Relaxed crystal structures

MoRuB4 (P-6m2), relaxed in r2SCAN:
{"group": "P-6m2", "cell": {"a": 2.912, "c": 7.486}, "sites": [["Mo", "1c", "1/3", "2/3", 0], ["Ru", "1f", "2/3", "1/3", 0.5], ["B", "2h", "1/3", "2/3", 0.2995], ["B", "2i", "2/3", "1/3", 0.2082]]}

MoRe2Os (Pmm2), relaxed in r2SCAN:
{"group": "Pmm2", "cell": {"a": 2.76, "b": 4.47, "c": 4.781}, "sites": [["Mo", "1a", 0, 0, 0], ["Os", "1c", 0.5, 0, 0.4973], ["Re", "1b", 0, 0.5, 0.3378], ["Re", "1d", 0.5, 0.5, 0.8354]]}

MoOs3 (Pmm2), relaxed in r2SCAN:
{"group": "Pmm2", "cell": {"a": 2.759, "b": 4.374, "c": 4.764}, "sites": [["Mo", "1a", 0, 0, 0], ["Os", "1c", 0.5, 0, 0.4949], ["Os", "1b", 0, 0.5, 0.3366], ["Os", "1d", 0.5, 0.5, 0.8311]]}

W2MoB6 (Cmcm), relaxed in r2SCAN:
{"group": "Cmcm", "cell": {"a": 8.77, "b": 5.065, "c": 7.724}, "sites": [["Mo", "4c", 0, 0.3334, 0.25], ["W", "8g", 0.3334, 0.3333, 0.25], ["B", "8f", 0, 0.3332, 0.5406], ["B", "16h", 0.3332, 0.3335, 0.5406]]}

MoRe2B6 (Cmcm), relaxed in r2SCAN:
{"group": "Cmcm", "cell": {"a": 8.72, "b": 5.03, "c": 7.547}, "sites": [["Mo", "4c", 0, 0.3323, 0.25], ["Re", "8g", 0.3329, 0.3334, 0.25], ["B", "8f", 0, 0.332, 0.5447], ["B", "16h", 0.333, 0.3335, 0.5456]]}
